Relaxed structures from a DFT study of Hdmpd adsorbed on Ru(10-11)

They can include metastable forms and reference structures, such as a clean host or a free molecule. Learned potentials proposed many of the starting structures, and made any amorphous part.

A slab (C7H12Ru56), relaxed in rev-vdW-DF2 with the first 28 atoms held:
75
Lattice="9.7555 0 0 -4.8777 9.4871 0 0 0 25" pbc="T T F"
Ru 3.493 0 6
Ru 8.371 1.355 6
Ru 3.493 2.711 6
Ru -1.385 4.066 6
Ru 3.493 5.421 6
Ru -1.385 6.777 6
Ru 3.493 8.132 6
Ru 0.866 0 6.343
Ru 5.743 1.355 6.343
Ru 0.866 2.711 6.343
Ru 5.744 4.066 6.343
Ru 0.866 5.421 6.343
Ru 5.744 6.777 6.343
Ru 0.866 8.132 6.343
Ru 7.241 0 8.058
Ru 2.363 1.355 8.058
Ru 7.241 2.711 8.058
Ru 2.363 4.066 8.058
Ru -2.515 5.421 8.058
Ru 2.363 6.777 8.058
Ru -2.515 8.132 8.058
Ru 4.614 0 8.401
Ru -0.264 1.355 8.401
Ru 4.614 2.711 8.401
Ru -0.264 4.066 8.401
Ru 4.614 5.421 8.401
Ru -0.264 6.777 8.401
Ru 4.614 8.132 8.401
Ru 1.226 2.714 10.149
Ru 1.225 0.011 10.15
Ru 6.106 1.36 10.156
Ru 6.104 4.072 10.155
Ru 1.222 5.429 10.16
Ru 6.098 6.788 10.155
Ru 1.22 8.139 10.157
Ru 8.331 0.013 10.499
Ru 3.493 1.361 10.477
Ru 8.345 2.722 10.477
Ru 3.478 4.081 10.478
Ru -1.413 5.42 10.494
Ru 3.461 6.8 10.5
Ru -1.389 8.128 10.483
Ru 0.16 1.357 12.119
Ru 4.976 2.733 12.134
Ru 0.15 4.068 12.128
Ru 5.013 5.435 12.137
Ru 0.136 6.764 12.143
Ru 5.029 8.139 12.135
Ru 0.108 9.485 12.131
Ru 2.354 0.005 12.425
Ru 2.354 2.717 12.427
Ru 2.355 5.404 12.43
Ru -2.527 6.785 12.427
Ru 7.238 1.373 12.536
Ru 7.228 4.09 12.464
Ru 2.383 8.123 12.543
C 7.729 2.512 14.357
C 7.566 0.07 14.559
H 8.657 0.144 14.64
C 6.884 1.359 14.637
H -0.954 2.456 14.577
H 7.291 3.498 14.643
C 2.19 8.201 14.725
H -0.003 8.429 14.68
H 4.758 0.896 14.956
H 5.181 2.614 15.008
H 4.228 7.428 14.993
H 2.95 6.195 15.113
H 0.588 6.832 15.158
C 0.792 7.913 15.238
C 5.535 1.602 15.269
C 3.202 7.245 15.345
H 0.7 8.192 16.306
H 5.626 1.549 16.37
H 3.187 7.35 16.449

A slab (C7H12Ru56), relaxed in rev-vdW-DF2 with the first 28 atoms held:
75
Lattice="9.7555 0 0 -4.8777 9.4871 0 0 0 25" pbc="T T F"
Ru 3.493 0 6
Ru 8.371 1.355 6
Ru 3.493 2.711 6
Ru -1.385 4.066 6
Ru 3.493 5.421 6
Ru -1.385 6.777 6
Ru 3.493 8.132 6
Ru 0.866 0 6.343
Ru 5.743 1.355 6.343
Ru 0.866 2.711 6.343
Ru 5.744 4.066 6.343
Ru 0.866 5.421 6.343
Ru 5.744 6.777 6.343
Ru 0.866 8.132 6.343
Ru 7.241 0 8.058
Ru 2.363 1.355 8.058
Ru 7.241 2.711 8.058
Ru 2.363 4.066 8.058
Ru -2.515 5.421 8.058
Ru 2.363 6.777 8.058
Ru -2.515 8.132 8.058
Ru 4.614 0 8.401
Ru -0.264 1.355 8.401
Ru 4.614 2.711 8.401
Ru -0.264 4.066 8.401
Ru 4.614 5.421 8.401
Ru -0.264 6.777 8.401
Ru 4.614 8.132 8.401
Ru 6.107 1.353 10.15
Ru 1.22 5.44 10.148
Ru 1.226 8.145 10.124
Ru 1.227 0.007 10.154
Ru 1.215 2.709 10.156
Ru 6.1 4.075 10.161
Ru 6.105 6.799 10.16
Ru 3.486 1.366 10.478
Ru 8.336 2.7 10.499
Ru 3.473 4.074 10.477
Ru -1.411 5.425 10.485
Ru 3.478 6.775 10.477
Ru -1.39 8.143 10.482
Ru 3.47 9.467 10.507
Ru 5.012 0.011 12.136
Ru 0.146 1.369 12.138
Ru 4.992 2.735 12.129
Ru 0.144 4.073 12.131
Ru 5.013 5.422 12.121
Ru 0.163 6.799 12.144
Ru 5.032 8.128 12.205
Ru 2.377 0.015 12.424
Ru 2.351 2.724 12.421
Ru 7.239 4.112 12.437
Ru 2.34 5.406 12.418
Ru -2.487 6.788 12.427
Ru 7.25 1.436 12.548
Ru 2.361 8.135 12.564
C 3.801 7.88 14.178
H 4.843 8.362 14.164
C 7.884 0.716 14.546
H 8.956 0.968 14.624
H 7.076 4.009 14.639
H 3.849 6.882 14.623
C 2.733 8.757 14.625
C 6.986 1.815 14.719
H 5.03 0.814 14.765
H 4.981 2.576 14.945
H -1.084 3.198 14.918
C 7.595 3.139 15.129
C 5.559 1.671 15.204
H 0.749 8.535 15.536
H 1.77 7.092 15.603
C 1.781 8.19 15.661
H 7.439 3.325 16.21
H 5.535 1.568 16.307
H 2.118 8.483 16.673

A slab (C7H12Ru56), relaxed in rev-vdW-DF2 with the first 28 atoms held:
75
Lattice="9.7555 0 0 -4.8777 9.4871 0 0 0 25" pbc="T T F"
Ru 3.493 0 6
Ru 8.371 1.355 6
Ru 3.493 2.711 6
Ru -1.385 4.066 6
Ru 3.493 5.421 6
Ru -1.385 6.777 6
Ru 3.493 8.132 6
Ru 0.866 0 6.343
Ru 5.743 1.355 6.343
Ru 0.866 2.711 6.343
Ru 5.744 4.066 6.343
Ru 0.866 5.421 6.343
Ru 5.744 6.777 6.343
Ru 0.866 8.132 6.343
Ru 7.241 0 8.058
Ru 2.363 1.355 8.058
Ru 7.241 2.711 8.058
Ru 2.363 4.066 8.058
Ru -2.515 5.421 8.058
Ru 2.363 6.777 8.058
Ru -2.515 8.132 8.058
Ru 4.614 0 8.401
Ru -0.264 1.355 8.401
Ru 4.614 2.711 8.401
Ru -0.264 4.066 8.401
Ru 4.614 5.421 8.401
Ru -0.264 6.777 8.401
Ru 4.614 8.132 8.401
Ru 1.235 5.426 10.143
Ru 6.092 6.779 10.129
Ru 1.224 8.132 10.15
Ru 1.217 0.003 10.151
Ru 6.101 1.359 10.158
Ru 1.218 2.73 10.15
Ru 6.111 4.076 10.172
Ru 8.355 0.005 10.488
Ru 3.473 1.357 10.481
Ru 8.338 2.725 10.493
Ru 3.504 4.077 10.494
Ru -1.411 5.446 10.483
Ru 3.491 6.781 10.492
Ru -1.41 8.13 10.489
Ru 0.143 1.373 12.13
Ru 4.994 2.693 12.139
Ru 0.143 4.076 12.135
Ru 0.149 6.781 12.134
Ru 5.018 8.168 12.145
Ru 0.12 9.468 12.141
Ru 5.019 5.417 12.168
Ru 2.357 0.046 12.416
Ru 7.232 1.31 12.432
Ru 2.341 2.718 12.424
Ru 2.338 5.427 12.421
Ru 2.342 8.127 12.422
Ru -2.483 6.81 12.532
Ru 7.279 3.965 12.565
H 5.078 5.669 14.122
C 5.834 6.519 14.152
C -2.059 4.82 14.597
C -2.589 6.188 14.625
H 5.351 7.402 14.596
H 7.489 1.421 14.668
C 7.01 3.563 14.727
H -0.83 2.495 14.831
H -0.98 4.793 14.795
H 5.185 2.437 15.014
C 7.872 2.376 15.118
H 4.898 4.179 15.085
C 5.625 3.4 15.329
H -0.793 7.096 15.429
H -2.193 8.194 15.365
C -1.885 7.155 15.552
H 7.816 2.199 16.211
H 5.721 3.367 16.431
H -2.124 6.904 16.603

A slab (C7H12Ru56), relaxed in rev-vdW-DF2 with the first 28 atoms held:
75
Lattice="9.7555 0 0 -4.8777 9.4871 0 0 0 25" pbc="T T F"
Ru 3.493 0 6
Ru 8.371 1.355 6
Ru 3.493 2.711 6
Ru -1.385 4.066 6
Ru 3.493 5.421 6
Ru -1.385 6.777 6
Ru 3.493 8.132 6
Ru 0.866 0 6.343
Ru 5.743 1.355 6.343
Ru 0.866 2.711 6.343
Ru 5.744 4.066 6.343
Ru 0.866 5.421 6.343
Ru 5.744 6.777 6.343
Ru 0.866 8.132 6.343
Ru 7.241 0 8.058
Ru 2.363 1.355 8.058
Ru 7.241 2.711 8.058
Ru 2.363 4.066 8.058
Ru -2.515 5.421 8.058
Ru 2.363 6.777 8.058
Ru -2.515 8.132 8.058
Ru 4.614 0 8.401
Ru -0.264 1.355 8.401
Ru 4.614 2.711 8.401
Ru -0.264 4.066 8.401
Ru 4.614 5.421 8.401
Ru -0.264 6.777 8.401
Ru 4.614 8.132 8.401
Ru 6.089 1.367 10.15
Ru 1.217 2.72 10.148
Ru 6.102 4.085 10.142
Ru 1.239 5.425 10.139
Ru 6.093 6.785 10.134
Ru 1.217 0.001 10.159
Ru 1.213 8.132 10.155
Ru 8.346 0.013 10.483
Ru 3.461 1.356 10.488
Ru -1.398 2.728 10.49
Ru 3.474 4.066 10.481
Ru -1.383 5.429 10.494
Ru 3.48 6.784 10.485
Ru -1.403 8.111 10.519
Ru 5.025 0.021 12.133
Ru 0.127 1.369 12.138
Ru 5.014 2.724 12.142
Ru 5.013 5.431 12.136
Ru 4.984 8.146 12.136
Ru 0.143 4.043 12.177
Ru 0.107 6.802 12.224
Ru 2.352 0.03 12.442
Ru 7.218 1.376 12.424
Ru 2.373 2.687 12.413
Ru 7.202 4.07 12.418
Ru 2.375 8.19 12.423
Ru 2.406 5.432 12.454
Ru -2.545 6.81 12.564
C 0.665 5.411 13.968
H 0.143 4.419 14.184
C -0.122 6.592 14.369
H -1.68 9.201 14.404
H 1.687 5.355 14.451
C -1.57 6.334 14.5
H -1.809 5.275 14.701
C -2.65 7.238 14.746
C -2.456 8.707 15.048
H -3.413 9.247 14.963
H 1.651 7.611 15.068
H 5.717 5.615 15.192
H 4.975 7.234 15.169
H 0.195 8.61 15.174
C 0.568 7.585 15.283
C 5.883 6.673 15.445
H -2.086 8.874 16.079
H 0.436 7.278 16.338
H 6.009 6.753 16.542

A slab (C7H12Ru56), relaxed in rev-vdW-DF2 with the first 28 atoms held:
75
Lattice="9.7555 0 0 -4.8777 9.4871 0 0 0 25" pbc="T T F"
Ru 3.493 0 6
Ru 8.371 1.355 6
Ru 3.493 2.711 6
Ru -1.385 4.066 6
Ru 3.493 5.421 6
Ru -1.385 6.777 6
Ru 3.493 8.132 6
Ru 0.866 0 6.343
Ru 5.743 1.355 6.343
Ru 0.866 2.711 6.343
Ru 5.744 4.066 6.343
Ru 0.866 5.421 6.343
Ru 5.744 6.777 6.343
Ru 0.866 8.132 6.343
Ru 7.241 0 8.058
Ru 2.363 1.355 8.058
Ru 7.241 2.711 8.058
Ru 2.363 4.066 8.058
Ru -2.515 5.421 8.058
Ru 2.363 6.777 8.058
Ru -2.515 8.132 8.058
Ru 4.614 0 8.401
Ru -0.264 1.355 8.401
Ru 4.614 2.711 8.401
Ru -0.264 4.066 8.401
Ru 4.614 5.421 8.401
Ru -0.264 6.777 8.401
Ru 4.614 8.132 8.401
Ru 6.111 1.366 10.143
Ru 6.106 4.071 10.131
Ru 1.22 0.009 10.159
Ru 1.232 2.72 10.169
Ru 1.225 5.421 10.163
Ru 6.088 6.782 10.152
Ru 1.211 8.137 10.154
Ru 8.354 0.021 10.499
Ru 3.476 1.344 10.456
Ru -1.397 2.725 10.503
Ru 3.477 4.075 10.467
Ru -1.395 5.415 10.483
Ru 3.462 6.789 10.496
Ru -1.413 8.132 10.482
Ru 5.003 0.019 12.134
Ru 4.967 2.711 12.124
Ru 5.024 5.412 12.134
Ru 0.119 6.798 12.141
Ru 5.001 8.125 12.149
Ru 0.159 1.347 12.165
Ru 0.126 4.061 12.206
Ru 2.375 5.468 12.438
Ru -2.544 6.79 12.42
Ru 2.328 8.144 12.425
Ru -2.501 9.446 12.427
Ru 7.215 1.355 12.461
Ru 2.442 2.72 12.51
Ru 7.203 4.093 12.489
H -0.005 1.711 14.055
C 0.294 2.831 14.062
C 7.558 2.921 14.241
H 7.627 1.782 14.356
C -0.903 3.605 14.38
C 1.706 2.927 14.518
H 1.942 5.136 14.537
H 1.834 0.77 14.922
H 6.77 3.26 14.926
C 2.22 4.222 15.126
H -0.124 5.529 15.087
H 3.313 4.191 15.219
C -0.875 4.774 15.346
C 2.169 1.732 15.352
H 3.265 1.704 15.435
H -1.853 5.276 15.356
H 1.797 4.407 16.133
H 1.749 1.797 16.377
H -0.667 4.407 16.368
